Relaxed structures from a DFT study of these cases:
- aniline adsorbed on amorphous InGaZnO4 with 6.9 OH per nm²
- the reaction aniline → NHPh* + H* (by N-H scission) on amorphous InGaZnO4 with 6.9 OH per nm²
- the reaction OH* + aniline → NHPh* + H2O on amorphous InGaZnO4 with 6.9 OH per nm²

They can include metastable forms and reference structures, such as a clean host or a free molecule. Learned potentials proposed many of the starting structures, and made any amorphous part.

A slab (C6Ga12H21In12NO55Zn12), relaxed in r2SCAN+rVV10 with the first 49 atoms held:
119
Lattice="10.829 0 0 0.3179 10.7511 0 0 0 32.5" pbc="T T F"
H 6.159 1.301 6.038
H 9.985 6.903 6
O 6.706 1.677 6.732
H 1.832 8.44 6.737
O 10.09 6.826 6.95
O 8.868 9.608 7.05
H 6.772 5.285 7.134
O 2.513 8.651 7.381
H 3.297 10.146 7.561
Zn 3.717 7.121 7.902
Zn 6.086 3.032 8.03
O 6.423 4.947 7.963
O 2.601 5.678 8.016
In 7.698 0.346 8.124
Zn 0.766 6.134 8.088
Ga 9.493 8.29 8.071
O 3.888 10.652 8.162
O 5.386 7.717 8.442
O 4.489 2.702 9.114
O 0.259 7.92 9.051
O 1.716 3.176 9.243
Zn 1.709 9.127 9.236
Ga 4.83 9.322 9.173
O 7.258 2.042 9.269
In 2.622 1.39 9.402
H 9.552 5.044 9.396
O 10.501 5.272 9.447
O 6.345 10.305 9.376
O 8.415 7.617 9.45
In 3.377 4.463 9.578
In 6.727 6.307 9.645
O 9.246 10.39 9.787
O 0.994 0.127 9.881
O 3.435 8.628 10.243
In 5.629 1.426 10.6
O 8.09 4.944 10.619
O 4.987 5.459 10.582
Ga 10.218 0.599 10.681
O 9.913 2.411 10.734
Zn 8.079 2.971 10.749
In 10.23 7.105 10.838
In 7.68 9.351 10.783
In 0.573 3.853 10.89
O 3.678 0.929 11.12
O 2.184 5.177 11.183
Zn 4.381 7.154 11.381
O 6.286 7.765 11.385
O 6.467 2.804 11.964
Zn 2.419 8.978 11.968
O 0.569 8.5 11.881
O 6.587 0.076 11.965
O 1.541 2.364 12.118
O 10.398 5.539 12.215
Zn 5.665 4.57 12.3
Ga 8.675 4.979 12.437
O 8.77 8.317 12.445
O 9.967 0.342 12.523
Ga 2.899 1.19 12.861
O 3.302 7.315 12.907
Ga 7.117 7.545 13.08
Ga 10.285 9.336 13.08
O 8.907 3.307 13.203
O 7.177 5.718 13.212
In 2.302 5.43 13.28
O 3.061 10.102 13.323
In 10.757 2.187 13.451
In 6.55 1.264 13.587
O 4.244 4.591 13.669
O 4.462 1.644 13.857
Zn 4.113 8.608 14.147
O 6.018 8.48 14.203
O 1.632 1.33 14.445
O 0.971 4.053 14.532
Ga 4.727 3.232 14.771
O 10.843 9.603 14.82
O 1.349 6.555 14.869
O 7.464 0.027 15.022
O 6.598 2.939 15.002
Ga 8.399 3.349 15.013
Zn 1.925 10.295 15.18
H 1.874 7.253 15.313
O 9.736 2.102 15.421
O 8.397 7.935 15.51
O 9.101 4.944 15.553
Ga 7.048 9.189 15.573
Zn 9.269 0.289 15.688
O 2.941 8.693 15.745
Ga 0.194 5.321 15.766
In 1.608 2.577 16.077
O 3.696 3.107 16.324
Zn 10.307 8.421 16.253
Ga 8.506 6.399 16.539
H 3.426 8.811 16.569
H 4.125 2.421 16.917
O 1.534 0.693 17.035
O 10.335 6.674 16.963
O 6.077 9.375 17.101
H 7.365 1.175 17.202
O 0.743 4.135 17.212
O 10.032 10.072 17.335
H 0.727 0.459 17.518
O 7.082 6.392 17.626
H 6.129 8.544 17.593
H 5.169 0.408 17.668
H 9.269 2.602 17.931
N 4.891 1.319 18.046
C 7.238 1.919 17.981
H 1.178 4.559 17.957
H 9.381 10.051 18.043
H 6.996 5.588 18.15
C 8.291 2.728 18.386
C 5.967 2.076 18.541
H 4.142 1.19 18.714
C 8.095 3.705 19.359
C 5.773 3.053 19.519
H 8.917 4.338 19.671
C 6.832 3.857 19.925
H 4.788 3.187 19.956
H 6.666 4.606 20.69

A slab (C6Ga12H21In12NO55Zn12), relaxed in r2SCAN+rVV10 with the first 49 atoms held:
119
Lattice="10.829 0 0 0.3179 10.7511 0 0 0 32.5" pbc="T T F"
H 6.159 1.301 6.038
H 9.985 6.903 6
O 6.706 1.677 6.732
H 1.832 8.44 6.737
O 10.09 6.826 6.95
O 8.868 9.608 7.05
H 6.772 5.285 7.134
O 2.513 8.651 7.381
H 3.297 10.146 7.561
Zn 3.717 7.121 7.902
Zn 6.086 3.032 8.03
O 6.423 4.947 7.963
O 2.601 5.678 8.016
In 7.698 0.346 8.124
Zn 0.766 6.134 8.088
Ga 9.493 8.29 8.071
O 3.888 10.652 8.162
O 5.386 7.717 8.442
O 4.489 2.702 9.114
O 0.259 7.92 9.051
O 1.716 3.176 9.243
Zn 1.709 9.127 9.236
Ga 4.83 9.322 9.173
O 7.258 2.042 9.269
In 2.622 1.39 9.402
H 9.552 5.044 9.396
O 10.501 5.272 9.447
O 6.345 10.305 9.376
O 8.415 7.617 9.45
In 3.377 4.463 9.578
In 6.727 6.307 9.645
O 9.246 10.39 9.787
O 0.994 0.127 9.881
O 3.435 8.628 10.243
In 5.629 1.426 10.6
O 8.09 4.944 10.619
O 4.987 5.459 10.582
Ga 10.218 0.599 10.681
O 9.913 2.411 10.734
Zn 8.079 2.971 10.749
In 10.23 7.105 10.838
In 7.68 9.351 10.783
In 0.573 3.853 10.89
O 3.678 0.929 11.12
O 2.184 5.177 11.183
Zn 4.381 7.154 11.381
O 6.286 7.765 11.385
O 6.467 2.804 11.964
Zn 2.419 8.978 11.968
O 0.582 8.484 11.883
O 6.6 0.085 11.976
O 1.536 2.348 12.103
O 10.377 5.503 12.207
Zn 5.686 4.589 12.293
O 8.79 8.324 12.395
O 9.973 0.341 12.521
Ga 8.671 4.91 12.493
Ga 2.902 1.201 12.859
O 3.312 7.323 12.91
Ga 7.155 7.549 13.09
Ga 10.287 9.333 13.058
O 7.177 5.72 13.212
O 8.855 3.222 13.291
In 2.318 5.427 13.263
O 3.055 10.108 13.324
In 10.748 2.198 13.431
In 6.595 1.327 13.568
O 4.259 4.606 13.649
O 4.462 1.633 13.868
Zn 4.13 8.627 14.119
O 6.025 8.53 14.186
O 1.644 1.348 14.444
O 1.006 4.073 14.489
Ga 4.708 3.227 14.745
O 1.331 6.624 14.798
O 10.858 9.629 14.796
O 6.572 2.963 14.995
O 7.488 0.115 15.051
Zn 1.931 10.3 15.136
Ga 8.419 3.315 15.2
H 1.891 7.291 15.25
O 8.428 7.922 15.19
O 9.188 4.984 15.33
O 9.862 2.106 15.493
Ga 7.139 9.224 15.484
Zn 9.319 0.3 15.703
Ga 0.236 5.36 15.691
O 2.933 8.684 15.72
In 1.45 2.555 16.088
Ga 8.496 6.416 16.248
Zn 10.349 8.393 16.155
O 3.596 3.193 16.265
H 3.319 8.73 16.599
H 3.581 4.03 16.743
O 10.264 6.681 16.885
O 1.453 0.648 17
O 1 4.322 17.144
O 6.58 9.004 17.21
O 7.051 6.06 17.265
O 9.786 9.92 17.308
H 7.25 2.475 17.375
N 7.838 3.302 17.387
H 7.241 4.132 17.451
H 6.593 6.892 17.457
H 0.744 0.434 17.616
H 6.067 9.738 17.56
H 8.954 9.709 17.751
H 0.5 4.362 17.97
H 9.165 1.156 18.264
C 8.81 3.274 18.427
C 9.442 2.078 18.759
H 8.663 5.375 18.851
C 9.174 4.449 19.084
C 10.447 2.061 19.717
H 0.099 1.121 19.964
C 10.187 4.425 20.037
C 10.834 3.235 20.355
H 10.467 5.348 20.531
H 0.796 3.222 21.094

A slab (C6Ga12H21In12NO55Zn12), relaxed in r2SCAN+rVV10 with the first 49 atoms held:
119
Lattice="10.829 0 0 0.3179 10.7511 0 0 0 32.5" pbc="T T F"
H 6.159 1.301 6.038
H 9.985 6.903 6
O 6.706 1.677 6.732
H 1.832 8.44 6.737
O 10.09 6.826 6.95
O 8.868 9.608 7.05
H 6.772 5.285 7.134
O 2.513 8.651 7.381
H 3.297 10.146 7.561
Zn 3.717 7.121 7.902
Zn 6.086 3.032 8.03
O 6.423 4.947 7.963
O 2.601 5.678 8.016
In 7.698 0.346 8.124
Zn 0.766 6.134 8.088
Ga 9.493 8.29 8.071
O 3.888 10.652 8.162
O 5.386 7.717 8.442
O 4.489 2.702 9.114
O 0.259 7.92 9.051
O 1.716 3.176 9.243
Zn 1.709 9.127 9.236
Ga 4.83 9.322 9.173
O 7.258 2.042 9.269
In 2.622 1.39 9.402
H 9.552 5.044 9.396
O 10.501 5.272 9.447
O 6.345 10.305 9.376
O 8.415 7.617 9.45
In 3.377 4.463 9.578
In 6.727 6.307 9.645
O 9.246 10.39 9.787
O 0.994 0.127 9.881
O 3.435 8.628 10.243
In 5.629 1.426 10.6
O 8.09 4.944 10.619
O 4.987 5.459 10.582
Ga 10.218 0.599 10.681
O 9.913 2.411 10.734
Zn 8.079 2.971 10.749
In 10.23 7.105 10.838
In 7.68 9.351 10.783
In 0.573 3.853 10.89
O 3.678 0.929 11.12
O 2.184 5.177 11.183
Zn 4.381 7.154 11.381
O 6.286 7.765 11.385
O 6.467 2.804 11.964
Zn 2.419 8.978 11.968
O 0.582 8.485 11.881
O 6.604 0.087 11.975
O 1.537 2.349 12.102
O 10.377 5.503 12.207
Zn 5.684 4.588 12.295
O 8.79 8.323 12.398
O 9.973 0.342 12.522
Ga 8.671 4.91 12.493
Ga 2.903 1.2 12.86
O 3.312 7.321 12.91
Ga 7.154 7.549 13.089
Ga 10.288 9.334 13.057
O 7.177 5.721 13.212
O 8.856 3.223 13.292
In 2.318 5.427 13.265
O 3.057 10.107 13.323
In 10.751 2.2 13.431
In 6.597 1.327 13.567
O 4.259 4.603 13.652
O 4.465 1.632 13.866
Zn 4.131 8.625 14.121
O 6.027 8.533 14.183
O 1.647 1.348 14.442
O 1.007 4.074 14.49
Ga 4.71 3.224 14.747
O 1.328 6.625 14.799
O 10.859 9.627 14.795
O 6.575 2.962 14.996
O 7.492 0.115 15.052
Zn 1.932 10.299 15.137
Ga 8.421 3.315 15.2
O 8.426 7.929 15.209
O 9.188 4.985 15.336
H 1.889 7.291 15.251
O 9.866 2.106 15.49
Ga 7.132 9.228 15.487
Zn 9.323 0.299 15.697
Ga 0.236 5.361 15.695
O 2.933 8.682 15.719
In 1.452 2.553 16.088
Zn 10.348 8.392 16.155
O 3.604 3.175 16.271
Ga 8.495 6.415 16.258
H 3.326 8.729 16.595
H 3.593 4.008 16.757
O 10.265 6.681 16.89
O 1.452 0.644 16.995
O 1.008 4.322 17.143
O 6.525 9.026 17.198
O 7.041 6.06 17.263
O 9.817 9.932 17.31
H 7.277 2.45 17.385
N 7.848 3.289 17.391
H 6.574 6.889 17.445
H 7.235 4.107 17.454
H 6.029 9.778 17.532
H 0.734 0.421 17.599
H 9.001 9.735 17.786
H 0.519 4.362 17.976
H 9.243 1.18 18.256
C 8.825 3.287 18.429
C 9.496 2.11 18.752
H 8.614 5.379 18.861
C 9.156 4.47 19.087
C 10.506 2.121 19.705
H 0.189 1.196 19.946
C 10.176 4.474 20.034
C 10.861 3.305 20.343
H 10.43 5.404 20.528
H 0.828 3.314 21.078

A slab (C6Ga12H21In12NO55Zn12), relaxed in r2SCAN+rVV10 with the first 49 atoms held:
119
Lattice="10.829 0 0 0.3179 10.7511 0 0 0 32.5" pbc="T T F"
H 6.159 1.301 6.038
H 9.985 6.903 6
O 6.706 1.677 6.732
H 1.832 8.44 6.737
O 10.09 6.826 6.95
O 8.868 9.608 7.05
H 6.772 5.285 7.134
O 2.513 8.651 7.381
H 3.297 10.146 7.561
Zn 3.717 7.121 7.902
Zn 6.086 3.032 8.03
O 6.423 4.947 7.963
O 2.601 5.678 8.016
In 7.698 0.346 8.124
Zn 0.766 6.134 8.088
Ga 9.493 8.29 8.071
O 3.888 10.652 8.162
O 5.386 7.717 8.442
O 4.489 2.702 9.114
O 0.259 7.92 9.051
O 1.716 3.176 9.243
Zn 1.709 9.127 9.236
Ga 4.83 9.322 9.173
O 7.258 2.042 9.269
In 2.622 1.39 9.402
H 9.552 5.044 9.396
O 10.501 5.272 9.447
O 6.345 10.305 9.376
O 8.415 7.617 9.45
In 3.377 4.463 9.578
In 6.727 6.307 9.645
O 9.246 10.39 9.787
O 0.994 0.127 9.881
O 3.435 8.628 10.243
In 5.629 1.426 10.6
O 8.09 4.944 10.619
O 4.987 5.459 10.582
Ga 10.218 0.599 10.681
O 9.913 2.411 10.734
Zn 8.079 2.971 10.749
In 10.23 7.105 10.838
In 7.68 9.351 10.783
In 0.573 3.853 10.89
O 3.678 0.929 11.12
O 2.184 5.177 11.183
Zn 4.381 7.154 11.381
O 6.286 7.765 11.385
O 6.467 2.804 11.964
Zn 2.419 8.978 11.968
O 0.567 8.504 11.877
O 6.585 0.075 11.969
O 1.534 2.363 12.126
O 10.401 5.54 12.216
Zn 5.675 4.576 12.287
Ga 8.678 4.978 12.433
O 8.771 8.324 12.432
O 9.966 0.35 12.523
Ga 2.891 1.193 12.858
O 3.294 7.318 12.905
Ga 7.126 7.548 13.089
Ga 10.282 9.342 13.072
O 8.916 3.307 13.203
O 7.187 5.718 13.22
In 2.298 5.432 13.282
O 3.036 10.11 13.328
In 10.759 2.179 13.467
In 6.532 1.255 13.595
O 4.249 4.599 13.634
O 4.45 1.645 13.851
Zn 4.091 8.615 14.147
O 5.994 8.482 14.192
O 1.646 1.351 14.468
O 0.965 4.064 14.549
Ga 4.717 3.235 14.742
O 10.827 9.625 14.812
O 1.317 6.584 14.851
O 6.585 2.939 15.002
Ga 8.386 3.329 15
O 7.425 0.031 15.056
Zn 1.902 10.309 15.185
H 1.862 7.263 15.302
O 9.719 2.091 15.436
O 8.383 7.9 15.375
O 9.094 4.888 15.614
Ga 7.04 9.17 15.551
Zn 9.223 0.295 15.736
O 2.918 8.701 15.744
Ga 0.2 5.333 15.773
In 1.58 2.583 16.109
O 3.642 3.179 16.247
Zn 10.304 8.397 16.188
Ga 8.467 6.401 16.461
H 3.391 8.786 16.579
O 10.279 6.676 16.942
O 1.44 0.694 17.036
H 4.087 3.598 17.036
O 6.161 9.016 17.138
O 0.915 4.252 17.224
O 9.957 9.997 17.333
H 0.65 0.452 17.538
O 7.051 6.241 17.563
H 6.638 7.121 17.629
H 6.192 9.825 17.661
H 7.764 3.741 17.924
H 0.365 4.243 18.012
H 5.778 4.929 18.022
H 9.245 9.916 17.973
N 5.168 4.147 18.288
C 7.255 2.896 18.377
H 9.019 1.689 18.503
C 7.956 1.747 18.714
C 5.891 2.998 18.658
H 4.507 4.438 18.997
C 7.309 0.684 19.338
C 5.237 1.917 19.254
H 4.17 1.976 19.444
C 5.944 0.775 19.598
H 8.179 10.557 19.653
H 5.745 10.704 20.081

A slab (C6Ga12H21In12NO55Zn12), relaxed in r2SCAN+rVV10 with the first 49 atoms held:
119
Lattice="10.829 0 0 0.3179 10.7511 0 0 0 32.5" pbc="T T F"
H 6.159 1.301 6.038
H 9.985 6.903 6
O 6.706 1.677 6.732
H 1.832 8.44 6.737
O 10.09 6.826 6.95
O 8.868 9.608 7.05
H 6.772 5.285 7.134
O 2.513 8.651 7.381
H 3.297 10.146 7.561
Zn 3.717 7.121 7.902
Zn 6.086 3.032 8.03
O 6.423 4.947 7.963
O 2.601 5.678 8.016
In 7.698 0.346 8.124
Zn 0.766 6.134 8.088
Ga 9.493 8.29 8.071
O 3.888 10.652 8.162
O 5.386 7.717 8.442
O 4.489 2.702 9.114
O 0.259 7.92 9.051
O 1.716 3.176 9.243
Zn 1.709 9.127 9.236
Ga 4.83 9.322 9.173
O 7.258 2.042 9.269
In 2.622 1.39 9.402
H 9.552 5.044 9.396
O 10.501 5.272 9.447
O 6.345 10.305 9.376
O 8.415 7.617 9.45
In 3.377 4.463 9.578
In 6.727 6.307 9.645
O 9.246 10.39 9.787
O 0.994 0.127 9.881
O 3.435 8.628 10.243
In 5.629 1.426 10.6
O 8.09 4.944 10.619
O 4.987 5.459 10.582
Ga 10.218 0.599 10.681
O 9.913 2.411 10.734
Zn 8.079 2.971 10.749
In 10.23 7.105 10.838
In 7.68 9.351 10.783
In 0.573 3.853 10.89
O 3.678 0.929 11.12
O 2.184 5.177 11.183
Zn 4.381 7.154 11.381
O 6.286 7.765 11.385
O 6.467 2.804 11.964
Zn 2.419 8.978 11.968
O 0.574 8.477 11.939
O 6.596 0.101 11.952
O 1.54 2.379 12.228
O 10.404 5.521 12.21
Zn 5.69 4.599 12.273
Ga 8.678 4.968 12.436
O 8.791 8.322 12.358
O 10.035 0.327 12.542
Ga 2.916 1.244 12.844
O 3.276 7.339 12.89
Ga 10.243 9.314 13.116
O 8.904 3.281 13.196
O 7.163 5.698 13.182
Ga 7.168 7.55 13.16
In 2.292 5.435 13.265
O 2.988 10.179 13.293
In 10.748 2.166 13.544
In 6.514 1.315 13.56
O 4.252 4.642 13.622
O 4.411 1.699 13.907
O 5.92 8.654 14.05
Zn 4.066 8.625 14.116
O 0.957 4.083 14.549
O 1.561 1.328 14.698
Ga 4.733 3.311 14.756
O 1.344 6.594 14.804
O 7.438 0.092 14.938
O 10.74 9.614 14.897
Zn 1.796 10.209 14.898
O 6.573 2.979 15.011
Ga 8.371 3.377 14.996
O 8.16 7.809 14.953
H 1.844 7.322 15.228
Ga 7.049 9.233 15.381
O 9.673 2.132 15.488
O 9.101 4.968 15.483
Ga 10.982 5.431 15.694
O 2.851 8.732 15.662
Zn 9.148 0.355 15.817
In 1.553 2.723 16.186
Ga 8.42 6.518 16.245
O 3.661 3.373 16.291
Zn 10.603 8.634 16.624
H 3.22 8.756 16.553
H 3.77 4.187 16.796
O 10.186 6.817 16.791
O 6.544 9.143 17.133
O 0.878 4.472 17.219
O 7.059 6.248 17.379
H 5.986 9.881 17.395
O 9.331 9.976 17.375
H 6.596 7.086 17.518
H 8.41 9.722 17.55
O 1.448 1.334 17.709
H 0.234 4.411 17.931
H 1.329 10.344 17.963
N 1.061 9.354 18.128
H 1.098 6.734 18.443
H 1.348 1.746 18.572
C 2.171 8.58 18.606
C 2.039 7.199 18.715
H 0.312 9.389 18.818
H 3.472 10.272 18.818
C 3.386 9.193 18.908
C 3.123 6.433 19.119
H 3.012 5.356 19.19
C 4.465 8.414 19.319
C 4.342 7.034 19.42
H 5.411 8.886 19.554
H 5.194 6.433 19.712

A slab (C6Ga12H21In12NO55Zn12), relaxed in r2SCAN+rVV10 with the first 49 atoms held:
119
Lattice="10.829 0 0 0.3179 10.7511 0 0 0 32.5" pbc="T T F"
H 6.159 1.301 6.038
H 9.985 6.903 6
O 6.706 1.677 6.732
H 1.832 8.44 6.737
O 10.09 6.826 6.95
O 8.868 9.608 7.05
H 6.772 5.285 7.134
O 2.513 8.651 7.381
H 3.297 10.146 7.561
Zn 3.717 7.121 7.902
Zn 6.086 3.032 8.03
O 6.423 4.947 7.963
O 2.601 5.678 8.016
In 7.698 0.346 8.124
Zn 0.766 6.134 8.088
Ga 9.493 8.29 8.071
O 3.888 10.652 8.162
O 5.386 7.717 8.442
O 4.489 2.702 9.114
O 0.259 7.92 9.051
O 1.716 3.176 9.243
Zn 1.709 9.127 9.236
Ga 4.83 9.322 9.173
O 7.258 2.042 9.269
In 2.622 1.39 9.402
H 9.552 5.044 9.396
O 10.501 5.272 9.447
O 6.345 10.305 9.376
O 8.415 7.617 9.45
In 3.377 4.463 9.578
In 6.727 6.307 9.645
O 9.246 10.39 9.787
O 0.994 0.127 9.881
O 3.435 8.628 10.243
In 5.629 1.426 10.6
O 8.09 4.944 10.619
O 4.987 5.459 10.582
Ga 10.218 0.599 10.681
O 9.913 2.411 10.734
Zn 8.079 2.971 10.749
In 10.23 7.105 10.838
In 7.68 9.351 10.783
In 0.573 3.853 10.89
O 3.678 0.929 11.12
O 2.184 5.177 11.183
Zn 4.381 7.154 11.381
O 6.286 7.765 11.385
O 6.467 2.804 11.964
Zn 2.419 8.978 11.968
O 0.577 8.489 11.883
O 6.595 0.08 11.979
O 1.528 2.353 12.11
O 10.382 5.513 12.209
Zn 5.682 4.58 12.29
O 8.782 8.319 12.424
O 9.959 0.34 12.522
Ga 8.673 4.922 12.484
Ga 2.9 1.2 12.859
O 3.311 7.325 12.907
Ga 7.138 7.535 13.065
Ga 10.292 9.333 13.072
O 7.176 5.715 13.208
O 8.868 3.258 13.301
In 2.32 5.431 13.266
O 3.072 10.105 13.321
In 10.737 2.197 13.442
In 6.581 1.31 13.578
O 4.249 4.595 13.634
O 4.46 1.642 13.865
Zn 4.139 8.614 14.129
O 6.041 8.477 14.197
O 1.631 1.338 14.434
O 1.003 4.066 14.511
Ga 4.718 3.243 14.747
O 1.362 6.591 14.827
O 10.878 9.634 14.802
O 6.576 2.969 14.969
O 7.47 0.072 15.066
Ga 8.395 3.347 15.202
Zn 1.971 10.305 15.161
H 1.913 7.264 15.28
O 9.16 5.016 15.409
O 8.482 7.981 15.38
O 9.822 2.108 15.482
Ga 7.096 9.189 15.528
Zn 9.31 0.29 15.662
Ga 0.222 5.345 15.71
O 2.965 8.689 15.735
In 1.522 2.572 16.068
Zn 10.402 8.434 16.222
O 3.597 3.276 16.256
Ga 8.565 6.454 16.407
H 3.443 8.763 16.568
O 10.376 6.699 16.927
O 1.559 0.688 17.03
H 6.702 0.986 16.954
H 4.029 2.907 17.041
O 6.169 8.976 17.089
O 0.655 4.138 17.2
O 10.049 10.068 17.331
H 0.766 0.429 17.521
N 8.057 3.197 17.488
H 8.793 2.512 17.638
O 7.245 6.159 17.577
H 6.706 6.964 17.625
C 6.228 1.596 17.717
H 6.386 9.621 17.767
H 4.515 0.316 17.93
H 8.369 4.078 17.885
H 1.115 4.569 17.926
H 9.404 9.968 18.036
C 6.817 2.806 18.082
C 4.999 1.23 18.257
C 6.168 3.648 18.982
C 4.351 2.065 19.166
H 6.61 4.606 19.223
C 4.943 3.273 19.521
H 3.388 1.778 19.569
H 4.447 3.937 20.219

A slab (Ga12H14In12O55Zn12), relaxed in r2SCAN+rVV10 with the first 49 atoms held:
105
Lattice="10.829 0 0 0.3179 10.7511 0 0 0 32.5" pbc="T T F"
H 6.159 1.301 6.038
H 9.985 6.903 6
O 6.706 1.677 6.732
H 1.831 8.44 6.737
O 10.09 6.826 6.95
O 8.868 9.608 7.05
H 6.772 5.285 7.134
O 2.513 8.651 7.381
H 3.297 10.146 7.561
Zn 3.717 7.121 7.902
Zn 6.086 3.032 8.03
O 6.423 4.947 7.963
O 2.601 5.678 8.016
In 7.698 0.346 8.124
Zn 0.766 6.134 8.088
Ga 9.493 8.29 8.071
O 3.888 10.652 8.162
O 5.386 7.717 8.442
O 4.489 2.702 9.114
O 0.259 7.92 9.051
O 1.716 3.176 9.243
Zn 1.709 9.127 9.236
Ga 4.83 9.322 9.173
O 7.258 2.042 9.269
In 2.622 1.39 9.402
H 9.552 5.044 9.396
O 10.501 5.272 9.447
O 6.345 10.305 9.376
O 8.415 7.617 9.45
In 3.377 4.463 9.578
In 6.727 6.307 9.645
O 9.246 10.389 9.787
O 0.994 0.127 9.881
O 3.435 8.629 10.243
In 5.629 1.426 10.6
O 8.09 4.944 10.619
O 4.987 5.459 10.582
Ga 10.218 0.599 10.681
O 9.913 2.411 10.734
Zn 8.079 2.971 10.749
In 10.23 7.105 10.838
In 7.68 9.351 10.783
In 0.573 3.853 10.89
O 3.678 0.929 11.12
O 2.184 5.177 11.183
Zn 4.381 7.154 11.381
O 6.287 7.765 11.385
O 6.467 2.804 11.964
Zn 2.419 8.977 11.968
O 0.566 8.504 11.88
O 6.587 0.078 11.971
O 1.54 2.36 12.115
O 10.4 5.537 12.213
Zn 5.674 4.577 12.292
Ga 8.679 4.977 12.435
O 8.769 8.32 12.439
O 9.961 0.344 12.522
Ga 2.893 1.192 12.862
O 3.296 7.317 12.902
Ga 7.121 7.544 13.084
Ga 10.279 9.337 13.08
O 8.906 3.297 13.195
O 7.185 5.716 13.215
In 2.301 5.43 13.278
O 3.047 10.108 13.325
In 10.752 2.179 13.44
In 6.533 1.259 13.598
O 4.259 4.608 13.658
O 4.445 1.651 13.882
Zn 4.099 8.611 14.148
O 6.002 8.489 14.178
O 1.631 1.339 14.45
O 0.957 4.066 14.527
Ga 4.729 3.243 14.762
O 1.327 6.588 14.836
O 10.811 9.62 14.823
O 6.597 2.937 15.013
Ga 8.398 3.35 14.999
O 7.424 0.037 15.064
Zn 1.896 10.296 15.184
H 1.861 7.277 15.287
O 9.737 2.107 15.439
O 9.111 4.927 15.549
O 8.366 7.926 15.461
Ga 7.015 9.18 15.563
Zn 9.228 0.304 15.72
Ga 0.198 5.355 15.749
O 2.913 8.687 15.731
In 1.492 2.561 16.09
Zn 10.272 8.416 16.23
O 3.616 3.177 16.272
Ga 8.462 6.384 16.495
H 3.397 8.764 16.562
H 3.699 3.935 16.862
O 10.286 6.675 16.944
O 1.417 0.674 17.01
O 6.005 9.082 17.071
O 0.962 4.283 17.185
O 9.977 10.046 17.345
H 0.631 0.414 17.513
O 7.056 6.074 17.549
H 5.912 9.925 17.523
H 6.567 6.897 17.681
H 0.486 4.329 18.019
H 9.333 9.981 18.054

A slab (Ga12H14In12O55Zn12), relaxed in r2SCAN+rVV10 with the first 49 atoms held:
105
Lattice="10.829 0 0 0.3179 10.7511 0 0 0 32.5" pbc="T T F"
H 6.159 1.301 6.038
H 9.985 6.903 6
O 6.706 1.677 6.732
H 1.832 8.44 6.737
O 10.09 6.826 6.95
O 8.868 9.608 7.05
H 6.772 5.285 7.134
O 2.513 8.651 7.381
H 3.297 10.146 7.561
Zn 3.717 7.121 7.902
Zn 6.086 3.032 8.03
O 6.423 4.947 7.963
O 2.601 5.678 8.016
In 7.698 0.346 8.124
Zn 0.766 6.134 8.088
Ga 9.493 8.29 8.071
O 3.888 10.652 8.162
O 5.386 7.717 8.442
O 4.489 2.702 9.114
O 0.259 7.92 9.051
O 1.716 3.176 9.243
Zn 1.709 9.127 9.236
Ga 4.83 9.322 9.173
O 7.258 2.042 9.269
In 2.622 1.39 9.402
H 9.552 5.044 9.396
O 10.501 5.272 9.447
O 6.345 10.305 9.376
O 8.415 7.617 9.45
In 3.377 4.463 9.578
In 6.727 6.307 9.645
O 9.246 10.39 9.787
O 0.994 0.127 9.881
O 3.435 8.628 10.243
In 5.629 1.426 10.6
O 8.09 4.944 10.619
O 4.987 5.459 10.582
Ga 10.218 0.599 10.681
O 9.913 2.411 10.734
Zn 8.079 2.971 10.749
In 10.23 7.105 10.838
In 7.68 9.351 10.783
In 0.573 3.853 10.89
O 3.678 0.929 11.12
O 2.184 5.177 11.183
Zn 4.381 7.154 11.381
O 6.286 7.765 11.385
O 6.467 2.804 11.964
Zn 2.419 8.978 11.968
O 0.557 8.509 11.885
O 6.583 0.076 11.969
O 1.541 2.359 12.116
O 10.403 5.54 12.21
Zn 5.676 4.574 12.287
Ga 8.683 4.982 12.433
O 9.965 0.341 12.526
O 8.757 8.313 12.478
Ga 2.895 1.188 12.866
O 3.303 7.322 12.902
Ga 7.094 7.536 13.067
Ga 10.277 9.337 13.1
O 8.909 3.3 13.186
O 7.185 5.712 13.212
In 2.311 5.435 13.277
O 3.055 10.107 13.319
In 10.754 2.178 13.443
In 6.546 1.259 13.599
O 4.267 4.614 13.655
O 4.453 1.653 13.883
O 6.009 8.433 14.211
Zn 4.098 8.615 14.166
O 1.624 1.324 14.45
O 0.967 4.068 14.52
Ga 4.741 3.248 14.756
O 1.336 6.597 14.823
O 10.779 9.596 14.856
O 7.444 0.009 15.027
O 6.61 2.945 15.023
Ga 8.41 3.383 14.99
Zn 1.885 10.286 15.201
H 1.857 7.287 15.287
O 9.732 2.126 15.44
O 9.121 4.981 15.51
Ga 6.909 9.232 15.623
Zn 9.22 0.316 15.723
Ga 0.211 5.375 15.734
O 2.908 8.692 15.742
O 8.245 8 15.874
In 1.508 2.567 16.081
O 3.63 3.195 16.27
Zn 10.218 8.46 16.34
H 3.47 8.851 16.515
Ga 8.491 6.346 16.634
H 3.666 3.994 16.808
O 5.594 9.531 16.836
O 1.429 0.695 17.014
O 10.326 6.677 16.968
H 5.553 10.452 17.107
O 0.982 4.297 17.162
O 10.009 10.135 17.391
H 0.647 0.45 17.529
O 7.189 5.817 17.74
H 0.579 4.387 18.029
H 7.332 4.931 18.083
H 9.356 10.087 18.094
